Relaxed structures from a DFT study of O at the (10-12)[1-210] symmetric tilt grain boundary in hcp Ti

They can include metastable forms and reference structures, such as a clean host or a free molecule. Learned potentials proposed many of the starting structures, and made any amorphous part.

A periodic cell (1 O and 128 Ti atoms), relaxed in r2SCAN with the first 16 atoms held:
129
Lattice="5.8714 6.8825 0 -5.8714 6.8825 0 0 0 27.309" pbc="T T T"
Ti 0 0.95 0
Ti -2.935 5.007 0
Ti 0 5.007 0
Ti 2.935 5.007 0
Ti -2.936 7.833 0
Ti 0 7.833 0
Ti 2.936 7.833 0
Ti 0 11.89 0
Ti -1.467 2.906 1.408
Ti 1.468 2.907 1.408
Ti -1.468 9.789 1.408
Ti 1.468 9.789 1.408
Ti -1.467 2.906 25.901
Ti 1.468 2.907 25.901
Ti -1.468 9.789 25.901
Ti 1.468 9.789 25.901
Ti -4.403 6.663 2.017
Ti -1.468 6.665 2.02
Ti 1.469 6.665 2.021
Ti 4.405 6.663 2.018
Ti -2.938 4.559 3.177
Ti 0 4.556 3.172
Ti 2.94 4.559 3.176
Ti 0.001 11.442 3.188
Ti 0 1.746 3.616
Ti -2.932 8.63 3.615
Ti 0 8.631 3.618
Ti 2.932 8.63 3.615
Ti -4.393 6.473 4.817
Ti -1.46 6.473 4.826
Ti 1.459 6.473 4.826
Ti 4.393 6.473 4.818
Ti -1.467 3.576 5.396
Ti 1.469 3.576 5.396
Ti -1.469 10.453 5.411
Ti 1.47 10.453 5.412
Ti 0.001 1.417 6.582
Ti -2.932 8.294 6.563
Ti 0 8.287 6.56
Ti 2.933 8.294 6.562
Ti 0 12.378 7.042
Ti -2.931 5.484 7.072
Ti -0.001 5.468 7.086
Ti 2.93 5.485 7.073
Ti -1.499 3.307 8.237
Ti 1.498 3.306 8.236
Ti -1.447 10.215 8.251
Ti 1.447 10.215 8.252
Ti -4.4 7.301 8.796
Ti -1.465 7.297 8.813
Ti 1.467 7.297 8.812
Ti 4.402 7.3 8.796
Ti -2.903 5.115 10.061
Ti 0.001 5.149 10.052
Ti 2.904 5.115 10.061
Ti 0 11.991 10.093
O 0 0.289 10.246
Ti 0 2.337 10.398
Ti -2.914 9.201 10.442
Ti 2.914 9.2 10.443
Ti -0.001 9.178 10.472
Ti -1.478 7.083 11.646
Ti 1.478 7.083 11.645
Ti -4.408 7.093 11.692
Ti 4.408 7.092 11.692
Ti -1.457 3.909 12.245
Ti 1.458 3.909 12.245
Ti -1.49 10.823 12.246
Ti 1.491 10.822 12.246
Ti 0.001 1.814 13.698
Ti -2.91 5.878 13.673
Ti 0 5.883 13.651
Ti 2.909 5.878 13.673
Ti -2.913 8.708 13.687
Ti 0.002 8.723 13.676
Ti 2.917 8.708 13.687
Ti 0.001 12.752 13.658
Ti -1.461 3.926 15.078
Ti 1.463 3.926 15.078
Ti -1.47 10.811 15.086
Ti 1.472 10.811 15.086
Ti -4.404 7.041 15.686
Ti 4.403 7.041 15.686
Ti -1.459 7.056 15.698
Ti 1.459 7.057 15.698
Ti -0.001 2.272 16.847
Ti -2.942 9.159 16.849
Ti 0 9.164 16.845
Ti 2.942 9.159 16.849
Ti -2.932 5.097 17.29
Ti 0.001 5.092 17.294
Ti 2.933 5.097 17.29
Ti 0.001 11.98 17.294
Ti -4.402 7.253 18.496
Ti -1.466 7.253 18.499
Ti 1.467 7.253 18.499
Ti 4.403 7.253 18.496
Ti -1.467 3.277 19.077
Ti 1.467 3.277 19.077
Ti -1.469 10.161 19.073
Ti 1.468 10.161 19.073
Ti -2.937 5.437 20.233
Ti 0 5.438 20.234
Ti 2.936 5.437 20.233
Ti 0 12.319 20.234
Ti 2.937 8.261 20.75
Ti 0.001 1.377 20.75
Ti -2.935 8.26 20.75
Ti 0.001 8.261 20.751
Ti -1.467 3.536 21.908
Ti 1.468 3.536 21.907
Ti -1.468 10.419 21.906
Ti 1.469 10.419 21.906
Ti -4.403 6.448 22.486
Ti -1.468 6.448 22.485
Ti 1.468 6.448 22.486
Ti 4.403 6.448 22.486
Ti 0 1.722 23.697
Ti -2.936 8.604 23.697
Ti 0 8.604 23.697
Ti 2.935 8.605 23.697
Ti -2.935 4.541 24.129
Ti 0.001 4.541 24.128
Ti 2.937 4.541 24.128
Ti 0.001 11.423 24.128
Ti -4.403 6.644 25.291
Ti -1.467 6.645 25.291
Ti 1.469 6.644 25.291
Ti 4.404 6.644 25.292

A periodic cell (1 O and 128 Ti atoms), relaxed in r2SCAN with the first 16 atoms held:
129
Lattice="5.8714 6.8825 0 -5.8714 6.8825 0 0 0 27.309" pbc="T T T"
Ti 0 0.95 0
Ti -2.935 5.007 0
Ti 0 5.007 0
Ti 2.935 5.007 0
Ti -2.936 7.833 0
Ti 0 7.833 0
Ti 2.936 7.833 0
Ti 0 11.89 0
Ti -1.467 2.906 1.408
Ti 1.468 2.907 1.408
Ti -1.468 9.789 1.408
Ti 1.468 9.789 1.408
Ti -1.467 2.906 25.901
Ti 1.468 2.907 25.901
Ti -1.468 9.789 25.901
Ti 1.468 9.789 25.901
Ti -4.403 6.659 2.019
Ti -1.47 6.66 2.018
Ti 1.468 6.661 2.024
Ti 4.406 6.66 2.019
Ti -2.939 4.556 3.179
Ti -0.001 4.558 3.173
Ti 2.938 4.558 3.173
Ti 0.004 11.439 3.179
Ti -0.001 1.742 3.617
Ti -2.935 8.625 3.617
Ti 0.005 8.624 3.617
Ti 2.93 8.623 3.617
Ti -4.404 6.473 4.821
Ti -1.468 6.476 4.821
Ti 1.468 6.469 4.832
Ti 4.403 6.475 4.821
Ti -1.466 3.561 5.399
Ti 1.469 3.56 5.394
Ti -1.468 10.443 5.398
Ti 1.468 10.443 5.418
Ti 0.006 1.412 6.566
Ti -2.941 8.295 6.567
Ti -0.003 8.29 6.558
Ti 2.941 8.29 6.558
Ti -2.943 5.471 7.077
Ti -0.021 5.463 7.09
Ti 2.956 5.463 7.091
Ti 0.007 12.353 7.078
Ti -1.488 3.321 8.218
Ti 1.468 3.347 8.218
Ti -1.448 10.204 8.217
Ti 1.467 10.196 8.246
Ti -4.404 7.258 8.836
Ti -1.461 7.281 8.834
Ti 1.469 7.265 8.821
Ti 4.399 7.28 8.833
Ti -2.929 5.127 10.034
Ti 0.002 5.144 10.024
Ti 2.936 5.143 10.024
Ti -0.005 12.009 10.034
O 1.468 3.703 10.248
Ti -0.002 2.268 10.485
Ti -2.934 9.149 10.484
Ti -0.012 9.184 10.473
Ti 2.946 9.185 10.473
Ti -4.404 7.09 11.646
Ti -1.457 7.08 11.644
Ti 1.468 7.111 11.627
Ti 4.393 7.081 11.644
Ti 1.469 10.811 12.244
Ti -1.509 3.917 12.272
Ti 1.469 3.906 12.289
Ti -1.425 10.8 12.272
Ti 0.012 5.874 13.647
Ti 2.923 5.874 13.648
Ti -0.005 1.852 13.669
Ti -2.94 5.898 13.669
Ti -2.926 8.735 13.669
Ti 0.006 8.708 13.675
Ti 2.934 8.708 13.676
Ti 0.003 12.78 13.669
Ti -1.473 3.938 15.087
Ti 1.468 3.94 15.102
Ti -1.462 10.821 15.087
Ti 1.468 10.816 15.068
Ti 1.468 7.05 15.686
Ti -4.404 7.069 15.686
Ti -1.461 7.058 15.682
Ti 4.396 7.058 15.682
Ti -0.005 2.283 16.849
Ti -2.932 9.165 16.848
Ti 0.002 9.167 16.845
Ti 2.933 9.167 16.845
Ti -2.939 5.106 17.285
Ti -0.004 5.104 17.299
Ti 2.941 5.104 17.299
Ti 0.004 11.989 17.285
Ti -4.403 7.26 18.495
Ti -1.467 7.263 18.494
Ti 1.468 7.263 18.496
Ti 4.403 7.263 18.494
Ti -1.469 3.285 19.074
Ti 1.468 3.286 19.071
Ti -1.467 10.168 19.073
Ti 1.467 10.167 19.074
Ti -2.935 5.445 20.229
Ti 0.001 5.444 20.234
Ti 2.935 5.444 20.234
Ti -0.002 12.328 20.229
Ti -0.001 1.384 20.748
Ti -2.934 8.267 20.748
Ti 0.001 8.268 20.75
Ti 2.936 8.267 20.75
Ti -1.468 3.543 21.906
Ti 1.468 3.542 21.904
Ti -1.466 10.426 21.906
Ti 1.469 10.427 21.905
Ti -4.404 6.452 22.483
Ti -1.469 6.452 22.485
Ti 1.468 6.452 22.486
Ti 4.404 6.452 22.485
Ti 0 1.726 23.695
Ti -2.936 8.608 23.695
Ti 0 8.609 23.696
Ti 2.935 8.609 23.695
Ti -2.935 4.545 24.129
Ti 0.001 4.544 24.128
Ti 2.936 4.544 24.127
Ti 0.001 11.427 24.129
Ti -4.403 6.649 25.29
Ti -1.467 6.648 25.291
Ti 1.468 6.648 25.291
Ti 4.403 6.648 25.291

A periodic cell (1 O and 128 Ti atoms), relaxed in r2SCAN with the first 16 atoms held:
129
Lattice="5.8714 6.8825 0 -5.8714 6.8825 0 0 0 27.309" pbc="T T T"
Ti 0 0.95 0
Ti -2.935 5.007 0
Ti 0 5.007 0
Ti 2.935 5.007 0
Ti -2.936 7.833 0
Ti 0 7.833 0
Ti 2.936 7.833 0
Ti 0 11.89 0
Ti -1.467 2.906 1.408
Ti 1.468 2.907 1.408
Ti -1.468 9.789 1.408
Ti 1.468 9.789 1.408
Ti -1.467 2.906 25.901
Ti 1.468 2.907 25.901
Ti -1.468 9.789 25.901
Ti 1.468 9.789 25.901
Ti -4.403 6.644 2.021
Ti -1.467 6.643 2.019
Ti 1.468 6.643 2.017
Ti 4.403 6.643 2.019
Ti -2.933 4.538 3.18
Ti 0.004 4.538 3.187
Ti 2.934 4.538 3.187
Ti -0.002 11.421 3.18
Ti 0.001 1.721 3.615
Ti -2.938 8.603 3.615
Ti -0.002 8.601 3.616
Ti 2.937 8.601 3.616
Ti -4.404 6.443 4.832
Ti -1.471 6.442 4.829
Ti 1.467 6.437 4.824
Ti 4.406 6.442 4.829
Ti -1.47 3.538 5.407
Ti 1.468 3.537 5.416
Ti -1.465 10.42 5.407
Ti 1.468 10.422 5.398
Ti -0.005 1.371 6.553
Ti -2.929 8.253 6.553
Ti 0.01 8.258 6.564
Ti 2.928 8.258 6.564
Ti -2.935 5.43 7.088
Ti 0.002 5.435 7.086
Ti 2.933 5.435 7.086
Ti -0.001 12.313 7.087
Ti 1.467 10.135 8.232
Ti -1.455 3.26 8.252
Ti 1.468 3.251 8.278
Ti -1.482 10.143 8.252
Ti -4.403 7.284 8.802
Ti -1.46 7.279 8.809
Ti 1.468 7.264 8.829
Ti 4.397 7.279 8.809
Ti -2.954 5.107 10.007
Ti -0.03 5.083 10.006
Ti 2.966 5.083 10.005
Ti 0.02 11.99 10.007
Ti 0.025 2.264 10.517
Ti -2.961 9.146 10.517
Ti -0.005 9.182 10.48
Ti 2.94 9.182 10.48
Ti -1.418 7.012 11.637
Ti 4.353 7.012 11.637
Ti -4.404 6.937 11.695
Ti 1.468 7.074 11.662
O 1.468 2.077 12.027
Ti -1.525 4.018 12.219
Ti 1.468 4.113 12.188
Ti 1.468 10.836 12.249
Ti -1.41 10.901 12.219
Ti 0.039 1.887 13.593
Ti -0.029 8.727 13.638
Ti 2.966 8.727 13.637
Ti -2.973 8.769 13.592
Ti -2.878 5.931 13.714
Ti -0.007 5.904 13.709
Ti 2.942 5.904 13.71
Ti -0.059 12.815 13.714
Ti -1.478 3.927 15.072
Ti 1.468 3.967 15.112
Ti -1.457 10.809 15.072
Ti 1.468 10.824 15.073
Ti -4.404 7.139 15.65
Ti -1.449 7.147 15.695
Ti 1.467 7.138 15.687
Ti 4.384 7.147 15.695
Ti 0 2.331 16.848
Ti -2.936 9.214 16.848
Ti 0.01 9.233 16.871
Ti 2.925 9.233 16.871
Ti -2.942 5.168 17.252
Ti -0.01 5.155 17.275
Ti 2.947 5.155 17.275
Ti 0.006 12.051 17.252
Ti -4.403 7.31 18.476
Ti -1.465 7.305 18.493
Ti 1.468 7.304 18.489
Ti 4.401 7.304 18.493
Ti -1.462 3.343 19.072
Ti 1.468 3.342 19.06
Ti -1.474 10.225 19.073
Ti 1.468 10.226 19.079
Ti -2.935 5.493 20.221
Ti 0.003 5.492 20.229
Ti 2.933 5.492 20.229
Ti -0.001 12.376 20.221
Ti 0.001 1.425 20.742
Ti -2.936 8.308 20.742
Ti 0.003 8.311 20.745
Ti 2.934 8.311 20.745
Ti -1.469 3.581 21.901
Ti 1.468 3.579 21.896
Ti -1.466 10.464 21.901
Ti 1.469 10.466 21.904
Ti -4.404 6.482 22.481
Ti -1.47 6.482 22.481
Ti 1.468 6.48 22.485
Ti 4.406 6.482 22.481
Ti 0 1.753 23.686
Ti -2.936 8.635 23.687
Ti -0.001 8.635 23.688
Ti 2.936 8.634 23.687
Ti -2.934 4.564 24.135
Ti 0.002 4.564 24.131
Ti 2.936 4.564 24.131
Ti 0 11.447 24.135
Ti -4.403 6.67 25.286
Ti -1.467 6.669 25.286
Ti 1.468 6.668 25.288
Ti 4.403 6.669 25.286

A periodic cell (1 O and 128 Ti atoms), relaxed in r2SCAN with the first 16 atoms held:
129
Lattice="5.8714 6.8825 0 -5.8714 6.8825 0 0 0 27.309" pbc="T T T"
Ti 0 0.95 0
Ti -2.935 5.007 0
Ti 0 5.007 0
Ti 2.935 5.007 0
Ti -2.936 7.833 0
Ti 0 7.833 0
Ti 2.936 7.833 0
Ti 0 11.89 0
Ti -1.467 2.906 1.408
Ti 1.468 2.907 1.408
Ti -1.468 9.789 1.408
Ti 1.468 9.789 1.408
Ti -1.467 2.906 25.901
Ti 1.468 2.907 25.901
Ti -1.468 9.789 25.901
Ti 1.468 9.789 25.901
Ti -4.403 6.655 2.019
Ti -1.467 6.654 2.019
Ti 1.468 6.654 2.019
Ti 4.404 6.654 2.019
Ti 0.001 4.55 3.175
Ti -2.938 4.551 3.178
Ti 2.939 4.551 3.178
Ti 0.001 11.434 3.18
Ti 0 1.733 3.617
Ti -2.934 8.617 3.614
Ti 0 8.618 3.613
Ti 2.933 8.617 3.614
Ti -4.403 6.461 4.822
Ti -1.465 6.462 4.824
Ti 1.465 6.462 4.824
Ti 4.402 6.461 4.822
Ti -1.467 3.556 5.397
Ti 1.468 3.556 5.397
Ti -1.466 10.437 5.406
Ti 1.468 10.437 5.406
Ti 0.001 1.404 6.572
Ti -2.938 8.281 6.559
Ti 0.001 8.273 6.553
Ti 2.94 8.28 6.559
Ti -2.939 5.462 7.074
Ti -0.001 5.457 7.079
Ti 2.938 5.462 7.074
Ti -0.001 12.348 7.078
Ti -1.489 3.301 8.222
Ti 1.488 3.301 8.222
Ti -1.452 10.187 8.24
Ti 1.452 10.187 8.24
Ti -4.402 7.272 8.818
Ti -1.469 7.284 8.808
Ti 1.469 7.284 8.807
Ti 4.403 7.272 8.818
Ti -2.935 5.122 10.02
Ti 0.001 5.135 10.042
Ti 2.936 5.122 10.02
Ti 0 11.994 10.023
Ti 0 2.327 10.393
Ti -2.922 9.184 10.448
Ti 2.922 9.184 10.448
Ti -0.001 9.155 10.491
Ti -4.431 7.111 11.636
Ti -1.504 7.051 11.634
Ti 1.503 7.051 11.633
Ti 4.431 7.111 11.635
Ti -1.464 3.95 12.193
Ti 1.465 3.951 12.193
Ti -1.474 10.838 12.229
Ti 1.475 10.838 12.229
Ti 0.001 1.812 13.655
O 0 3.878 13.654
Ti -2.979 5.906 13.654
Ti 0 5.925 13.654
Ti 2.978 5.906 13.654
Ti -2.878 8.716 13.655
Ti 2.879 8.716 13.655
Ti 0.001 8.768 13.655
Ti 0 12.761 13.654
Ti -1.464 3.95 15.116
Ti 1.464 3.951 15.116
Ti -1.475 10.838 15.08
Ti 1.475 10.838 15.081
Ti -4.431 7.11 15.674
Ti -1.503 7.051 15.676
Ti 1.503 7.05 15.676
Ti 4.431 7.11 15.674
Ti -0.001 9.154 16.818
Ti 0 2.327 16.916
Ti -2.923 9.183 16.861
Ti 2.922 9.183 16.86
Ti -2.935 5.121 17.29
Ti 0 5.135 17.267
Ti 2.935 5.121 17.29
Ti 0 11.993 17.286
Ti -4.403 7.272 18.491
Ti -1.469 7.284 18.502
Ti 1.469 7.284 18.502
Ti 4.403 7.272 18.491
Ti -1.489 3.301 19.087
Ti 1.488 3.3 19.087
Ti -1.452 10.186 19.069
Ti 1.452 10.186 19.069
Ti -2.939 5.462 20.235
Ti 0 5.457 20.23
Ti 2.939 5.462 20.235
Ti 0 12.348 20.231
Ti 0 1.403 20.738
Ti -2.939 8.28 20.751
Ti 0 8.272 20.757
Ti 2.94 8.28 20.751
Ti -1.467 3.556 21.912
Ti 1.468 3.556 21.912
Ti -1.467 10.437 21.903
Ti 1.468 10.437 21.903
Ti -4.403 6.461 22.487
Ti -1.465 6.461 22.485
Ti 1.465 6.462 22.485
Ti 4.402 6.461 22.487
Ti 0 1.733 23.691
Ti -2.934 8.617 23.695
Ti 0 8.618 23.696
Ti 2.933 8.617 23.695
Ti 0 4.55 24.135
Ti -2.938 4.551 24.131
Ti 2.939 4.551 24.131
Ti 0.001 11.434 24.13
Ti -4.404 6.655 25.29
Ti -1.468 6.655 25.29
Ti 1.468 6.654 25.29
Ti 4.404 6.654 25.29

A periodic cell (1 O and 128 Ti atoms), relaxed in r2SCAN with the first 16 atoms held:
129
Lattice="5.8714 6.8825 0 -5.8714 6.8825 0 0 0 27.309" pbc="T T T"
Ti 0 0.95 0
Ti -2.935 5.007 0
Ti 0 5.007 0
Ti 2.935 5.007 0
Ti -2.936 7.833 0
Ti 0 7.833 0
Ti 2.936 7.833 0
Ti 0 11.89 0
Ti -1.467 2.906 1.408
Ti 1.468 2.907 1.408
Ti -1.468 9.789 1.408
Ti 1.468 9.789 1.408
Ti -1.467 2.906 25.901
Ti 1.468 2.907 25.901
Ti -1.468 9.789 25.901
Ti 1.468 9.789 25.901
Ti -4.401 6.587 2.014
Ti -1.465 6.585 2.012
Ti 1.466 6.585 2.012
Ti 4.402 6.586 2.014
Ti -2.936 4.486 3.202
Ti 0.001 4.483 3.204
Ti 2.937 4.486 3.203
Ti 0.001 11.37 3.198
Ti 0 1.65 3.595
Ti -2.938 8.536 3.595
Ti 0 8.539 3.6
Ti 2.938 8.536 3.595
Ti -4.406 6.37 4.831
Ti -1.469 6.372 4.822
Ti 1.468 6.372 4.822
Ti 4.406 6.37 4.831
Ti -1.47 3.431 5.403
Ti 1.471 3.431 5.403
Ti -1.461 10.312 5.404
Ti 1.463 10.311 5.404
Ti 0.001 1.266 6.553
Ti 0.001 8.145 6.567
Ti -2.932 8.152 6.557
Ti 2.933 8.152 6.557
Ti -2.93 5.306 7.073
Ti 0 5.3 7.065
Ti 2.929 5.305 7.072
Ti -0.001 12.184 7.096
Ti -1.464 3.127 8.25
Ti -1.468 10.005 8.247
Ti 1.467 10.006 8.247
Ti 1.463 3.127 8.251
Ti -4.413 7.127 8.805
Ti -1.489 7.121 8.833
Ti 1.489 7.121 8.833
Ti 4.414 7.128 8.805
Ti 0 4.971 9.927
Ti -2.964 4.956 9.956
Ti 2.965 4.956 9.956
Ti 0 11.828 10.004
Ti -0.001 2.07 10.527
Ti -2.925 8.983 10.519
Ti 0 8.967 10.53
Ti 2.924 8.983 10.519
Ti -4.388 6.821 11.652
Ti -1.449 6.816 11.681
Ti 1.449 6.816 11.681
Ti 4.387 6.821 11.652
O 0 5.342 11.948
Ti -1.455 3.872 12.244
Ti 1.455 3.871 12.244
Ti -1.477 10.76 12.262
Ti 1.478 10.76 12.262
Ti 0.001 1.745 13.481
Ti -2.949 8.598 13.469
Ti 0.001 8.615 13.474
Ti 2.949 8.598 13.47
Ti -0.001 12.663 13.844
Ti -2.973 5.756 13.906
Ti 2.971 5.756 13.907
Ti 0 5.705 13.977
Ti -1.533 3.661 15.053
Ti 1.532 3.66 15.053
Ti -1.448 10.566 15.078
Ti 1.447 10.566 15.077
Ti -4.419 7.318 15.678
Ti -1.473 7.324 15.675
Ti 1.473 7.325 15.675
Ti 4.419 7.318 15.679
Ti -0.001 2.411 17.027
Ti -2.928 9.271 17.045
Ti -0.001 9.269 17.047
Ti 2.926 9.271 17.045
Ti -2.924 5.223 17.121
Ti 0.001 5.249 17.107
Ti 2.926 5.223 17.121
Ti 0.001 12.098 17.135
Ti -4.411 7.316 18.496
Ti -1.47 7.317 18.5
Ti 1.47 7.317 18.5
Ti 4.411 7.316 18.496
Ti -1.47 3.483 19.098
Ti 1.469 3.483 19.098
Ti -1.469 10.368 19.106
Ti 1.468 10.368 19.106
Ti -2.936 5.59 20.241
Ti -0.001 5.588 20.238
Ti 2.935 5.59 20.241
Ti -0.001 12.475 20.245
Ti 0.001 1.513 20.721
Ti -2.938 8.394 20.72
Ti 0.001 8.393 20.724
Ti 2.939 8.394 20.72
Ti -1.468 3.65 21.904
Ti 1.47 3.649 21.904
Ti -1.467 10.53 21.908
Ti 1.468 10.53 21.908
Ti -4.403 6.551 22.485
Ti -1.467 6.552 22.482
Ti 1.466 6.552 22.482
Ti 4.402 6.551 22.485
Ti -0.001 1.806 23.682
Ti -2.937 8.689 23.682
Ti -0.001 8.688 23.684
Ti 2.935 8.688 23.682
Ti -2.935 4.606 24.143
Ti 0 4.606 24.143
Ti 2.936 4.607 24.143
Ti 0 11.49 24.144
Ti -4.403 6.709 25.282
Ti -1.468 6.708 25.282
Ti 1.468 6.708 25.282
Ti 4.404 6.709 25.282

A periodic cell (1 O and 128 Ti atoms), relaxed in r2SCAN with the first 16 atoms held:
129
Lattice="5.8714 6.8825 0 -5.8714 6.8825 0 0 0 27.309" pbc="T T T"
Ti 0 0.95 0
Ti -2.935 5.007 0
Ti 0 5.007 0
Ti 2.935 5.007 0
Ti -2.936 7.833 0
Ti 0 7.833 0
Ti 2.936 7.833 0
Ti 0 11.89 0
Ti -1.467 2.906 1.408
Ti 1.468 2.907 1.408
Ti -1.468 9.789 1.408
Ti 1.468 9.789 1.408
Ti -1.467 2.906 25.901
Ti 1.468 2.907 25.901
Ti -1.468 9.789 25.901
Ti 1.468 9.789 25.901
Ti -4.403 6.654 2.021
Ti -1.466 6.653 2.02
Ti 1.468 6.652 2.018
Ti 4.403 6.653 2.02
Ti -2.935 4.55 3.179
Ti 0.002 4.548 3.182
Ti 2.935 4.549 3.182
Ti 0.001 11.432 3.179
Ti 0.001 1.732 3.615
Ti -2.937 8.615 3.615
Ti -0.001 8.616 3.616
Ti 2.936 8.616 3.616
Ti -4.404 6.461 4.828
Ti -1.468 6.461 4.826
Ti 1.468 6.459 4.821
Ti 4.403 6.461 4.826
Ti -1.47 3.552 5.404
Ti 1.469 3.552 5.411
Ti -1.464 10.434 5.404
Ti 1.468 10.435 5.404
Ti -0.002 1.396 6.56
Ti -2.932 8.279 6.56
Ti 0.005 8.278 6.564
Ti 2.933 8.278 6.564
Ti -2.934 5.457 7.082
Ti 0.007 5.455 7.078
Ti 2.928 5.455 7.078
Ti -0.002 12.34 7.082
Ti -1.467 3.304 8.234
Ti 1.468 3.294 8.247
Ti -1.469 10.187 8.233
Ti 1.468 10.188 8.232
Ti -4.403 7.267 8.805
Ti -1.468 7.268 8.809
Ti 1.469 7.268 8.827
Ti 4.405 7.268 8.809
Ti -2.939 5.121 10.042
Ti -0.003 5.113 10.024
Ti 2.941 5.113 10.024
Ti 0.005 12.004 10.042
Ti 0.008 9.178 10.447
Ti 2.927 9.178 10.447
Ti -0.021 2.287 10.465
Ti -2.915 9.17 10.465
Ti -4.403 7.11 11.617
Ti -1.438 7.077 11.613
Ti 1.468 7.072 11.641
Ti 4.374 7.077 11.613
Ti -1.461 3.919 12.239
Ti 1.469 3.919 12.232
Ti -1.472 10.802 12.24
Ti 1.468 10.794 12.245
Ti 0.009 1.856 13.652
Ti -2.929 5.839 13.658
Ti -0.01 5.872 13.657
Ti 2.946 5.872 13.657
O -4.402 7.283 13.655
Ti -2.94 8.737 13.653
Ti 0.001 8.706 13.652
Ti 2.94 8.707 13.652
Ti -0.006 12.723 13.658
Ti -1.461 3.916 15.068
Ti 1.469 3.917 15.076
Ti -1.473 10.799 15.068
Ti 1.468 10.79 15.062
Ti -4.403 7.116 15.693
Ti -1.437 7.083 15.697
Ti 1.468 7.078 15.668
Ti 4.374 7.083 15.696
Ti -0.022 2.291 16.847
Ti -2.915 9.173 16.847
Ti 0.008 9.181 16.865
Ti 2.927 9.181 16.865
Ti -2.939 5.124 17.264
Ti -0.003 5.116 17.283
Ti 2.941 5.116 17.283
Ti 0.005 12.007 17.264
Ti -4.403 7.269 18.505
Ti -1.468 7.269 18.5
Ti 1.468 7.27 18.481
Ti 4.405 7.27 18.5
Ti -1.467 3.308 19.077
Ti 1.468 3.298 19.062
Ti -1.469 10.19 19.076
Ti 1.468 10.192 19.078
Ti -2.934 5.46 20.227
Ti 0.007 5.458 20.231
Ti 2.928 5.458 20.231
Ti -0.002 12.343 20.227
Ti -0.002 1.399 20.749
Ti -2.932 8.281 20.749
Ti 0.005 8.281 20.745
Ti 2.932 8.281 20.744
Ti -1.47 3.555 21.906
Ti 1.468 3.555 21.898
Ti -1.464 10.437 21.906
Ti 1.469 10.438 21.906
Ti -4.404 6.462 22.481
Ti -1.468 6.463 22.483
Ti 1.468 6.461 22.488
Ti 4.404 6.463 22.483
Ti 0.001 1.734 23.693
Ti -2.937 8.616 23.693
Ti -0.001 8.617 23.692
Ti 2.937 8.618 23.692
Ti 2.935 4.55 24.128
Ti -2.935 4.552 24.131
Ti 0.002 4.55 24.128
Ti 0 11.434 24.131
Ti -4.403 6.655 25.288
Ti -1.466 6.655 25.289
Ti 1.468 6.654 25.291
Ti 4.402 6.655 25.289

A periodic cell (1 O and 127 Ti atoms), relaxed in r2SCAN with the first 16 atoms held:
128
Lattice="5.8714 6.8825 0 -5.8714 6.8825 0 0 0 27.309" pbc="T T T"
Ti 0 0.95 0
Ti -2.935 5.007 0
Ti 0 5.007 0
Ti 2.935 5.007 0
Ti -2.936 7.833 0
Ti 0 7.833 0
Ti 2.936 7.833 0
Ti 0 11.89 0
Ti -1.467 2.906 1.408
Ti 1.468 2.907 1.408
Ti -1.468 9.789 1.408
Ti 1.468 9.789 1.408
Ti -1.467 2.906 25.901
Ti 1.468 2.907 25.901
Ti -1.468 9.789 25.901
Ti 1.468 9.789 25.901
Ti -4.407 6.66 2.031
Ti -1.464 6.661 2.031
Ti 1.474 6.662 2.028
Ti 4.399 6.661 2.028
Ti 2.936 4.548 3.188
Ti -2.935 4.558 3.191
Ti -0.003 4.554 3.185
Ti 0.004 11.436 3.185
Ti 0.007 1.742 3.632
Ti -2.936 8.615 3.625
Ti -0.008 8.625 3.632
Ti 2.935 8.635 3.646
Ti 1.468 6.469 4.835
Ti 4.403 6.469 4.836
Ti -4.408 6.458 4.852
Ti -1.464 6.458 4.852
Ti -1.474 3.562 5.435
Ti 1.459 3.579 5.423
Ti 1.475 10.445 5.435
Ti -1.459 10.461 5.424
Ti -2.936 8.303 6.549
Ti -0.007 1.413 6.574
Ti 0.007 8.295 6.574
Ti 2.936 8.28 6.611
Ti -2.937 5.464 7.12
Ti 0.019 5.474 7.122
Ti 2.935 5.458 7.09
Ti -0.02 12.356 7.121
Ti -1.471 3.297 8.301
Ti 1.462 3.299 8.269
Ti -1.462 10.181 8.27
Ti 1.47 10.18 8.301
Ti -4.37 7.317 8.81
Ti -1.501 7.316 8.809
Ti 1.41 7.338 8.911
Ti 4.46 7.337 8.911
Ti 2.935 5.214 9.947
Ti -2.936 5.112 10.014
Ti -0.016 5.178 10.028
Ti 0.017 12.06 10.027
Ti -0.022 2.342 10.565
Ti 2.935 9.102 10.598
Ti 0.021 9.223 10.566
Ti -2.937 9.267 10.565
Ti -4.369 7.12 11.586
Ti -1.505 7.12 11.586
Ti 1.524 7.031 11.842
Ti 4.347 7.03 11.841
O 2.936 5.581 11.92
Ti -1.458 4.056 12.248
Ti 1.459 10.938 12.249
Ti 1.534 4.129 12.335
Ti -1.534 11.011 12.333
Ti -2.935 8.8 13.647
Ti 0.007 1.988 13.663
Ti -2.937 5.963 13.663
Ti -0.176 6.029 13.677
Ti -0.004 8.873 13.662
Ti 2.937 8.905 13.656
Ti 0.175 12.909 13.677
Ti -1.462 4.044 15.082
Ti 1.52 4.061 15.082
Ti -1.52 10.943 15.081
Ti 1.464 10.927 15.082
Ti 1.521 7.004 15.495
Ti 4.353 7.004 15.498
Ti -4.357 7.132 15.73
Ti -1.516 7.132 15.73
Ti 2.936 9.086 16.708
Ti -0.039 2.318 16.778
Ti 0.038 9.199 16.778
Ti -2.937 9.268 16.789
Ti -2.935 5.103 17.303
Ti 0.014 5.164 17.254
Ti 2.936 5.171 17.32
Ti -0.014 12.045 17.255
Ti 1.439 7.327 18.417
Ti 4.433 7.327 18.418
Ti -4.377 7.294 18.502
Ti -1.496 7.295 18.502
Ti -1.481 3.295 19.014
Ti 1.455 3.288 19.041
Ti -1.455 10.172 19.041
Ti 1.479 10.178 19.014
Ti -2.936 5.46 20.203
Ti 0.018 5.464 20.186
Ti 2.935 5.456 20.204
Ti -0.018 12.347 20.186
Ti -0.006 1.402 20.728
Ti 0.007 8.284 20.727
Ti 2.936 8.273 20.71
Ti -2.936 8.295 20.753
Ti -1.469 3.557 21.877
Ti 1.461 3.571 21.885
Ti 1.47 10.439 21.877
Ti -1.461 10.454 21.885
Ti -4.41 6.454 22.459
Ti -1.461 6.454 22.458
Ti 1.47 6.463 22.469
Ti 4.401 6.463 22.469
Ti 0.005 1.738 23.675
Ti -2.936 8.613 23.685
Ti -0.005 8.62 23.675
Ti 2.936 8.628 23.671
Ti 2.936 4.546 24.122
Ti -2.935 4.554 24.115
Ti -0.002 4.55 24.123
Ti 0.003 11.432 24.122
Ti -4.406 6.657 25.279
Ti -1.465 6.658 25.279
Ti 1.472 6.659 25.28
Ti 4.401 6.659 25.28
